Relaxed structures from a DFT study of gaseous AlCl(NH3); name: amminechloroaluminium

They can include metastable forms and fragments. An ion may have rearranged or come apart. Learned potentials proposed many of the starting structures.

The neutral form of AlCl(NH3) (1 Al, 1 Cl, 3 H and 1 N atoms, singlet), relaxed in ωB97X-D3(BJ):
6
pbc="F F F"
Al -0.762 1.09 -1.143
Cl 1.151 0.401 -2.007
N -0.196 -0.209 0.597
H -0.047 -1.149 0.241
H 0.705 0.116 0.94
H -0.85 -0.249 1.372

The cation of AlCl(NH3) (1 Al, 1 Cl, 3 H and 1 N atoms, charge +1, doublet), relaxed in ωB97X-D3(BJ):
6
pbc="F F F"
Al -0.437 0.907 -1.091
Cl 1.258 0.495 -2.175
N -0.251 -0.186 0.584
H -0.173 -1.18 0.355
H 0.616 0.056 1.071
H -1.012 -0.091 1.257

The anion of AlCl(NH3) (1 Al, 1 Cl, 3 H and 1 N atoms, charge -1, doublet), relaxed in ωB97X-D3(BJ):
6
pbc="F F F"
Al -2.044 0.374 0.488
Cl -1.076 -1.206 1.844
N 1.06 0.193 -0.691
H 0.887 -0.45 0.077
H 0.353 -0.024 -1.388
H 0.819 1.112 -0.33
